Relaxed structures: Sc3O

Biaxial strain was applied to Sc3O in the (0001) plane. Positive strain is tensile. The atoms and the rest of the lattice relaxed, so that the only stress is the imposed one.

Sc3O (P6322), +0.5% biaxial strain in the (0001) plane, relaxed in r2SCAN (VASP):
{"group": "P6_322", "cell": {"a": 5.677, "c": 5.2}, "sites": [["O", "2c", "1/3", "2/3", 0.25], ["Sc", "6g", 0, 0.3517, 0]]}

Sc3O (P6322), +0.5% biaxial strain in the (0001) plane, relaxed in PBEsol (Quantum ESPRESSO):
{"group": "P6_322", "cell": {"a": 5.598, "c": 5.12}, "sites": [["O", "2c", "1/3", "2/3", 0.25], ["Sc", "6g", 0, 0.3501, 0]]}

Sc3O (P6322), +1% biaxial strain in the (0001) plane, relaxed in r2SCAN (VASP):
{"group": "P6_322", "cell": {"a": 5.706, "c": 5.187}, "sites": [["O", "2c", "1/3", "2/3", 0.25], ["Sc", "6g", 0, 0.3523, 0]]}

Sc3O (P6322), +1% biaxial strain in the (0001) plane, relaxed in PBEsol (Quantum ESPRESSO):
{"group": "P6_322", "cell": {"a": 5.626, "c": 5.105}, "sites": [["O", "2c", "1/3", "2/3", 0.25], ["Sc", "6g", 0, 0.3507, 0]]}

Sc3O (P6322), +1.5% biaxial strain in the (0001) plane, relaxed in r2SCAN (VASP):
{"group": "P6_322", "cell": {"a": 5.734, "c": 5.173}, "sites": [["O", "2c", "1/3", "2/3", 0.25], ["Sc", "6g", 0, 0.3529, 0]]}

Sc3O (P6322), +1.5% biaxial strain in the (0001) plane, relaxed in PBEsol (Quantum ESPRESSO):
{"group": "P6_322", "cell": {"a": 5.654, "c": 5.09}, "sites": [["O", "2c", "1/3", "2/3", 0.25], ["Sc", "6g", 0, 0.3512, 0]]}

Sc3O (P6322), +1.5% biaxial strain in the (0001) plane, other dimensions held, relaxed in r2SCAN (VASP):
{"group": "P6_322", "cell": {"a": 5.734, "c": 5.214}, "sites": [["O", "2c", "1/3", "2/3", 0.25], ["Sc", "6g", 0, 0.3532, 0]]}

Sc3O (P6322), +1.5% biaxial strain in the (0001) plane, other dimensions held, relaxed in PBEsol (Quantum ESPRESSO):
{"group": "P6_322", "cell": {"a": 5.654, "c": 5.134}, "sites": [["O", "2c", "1/3", "2/3", 0.25], ["Sc", "6g", 0, 0.3516, 0]]}
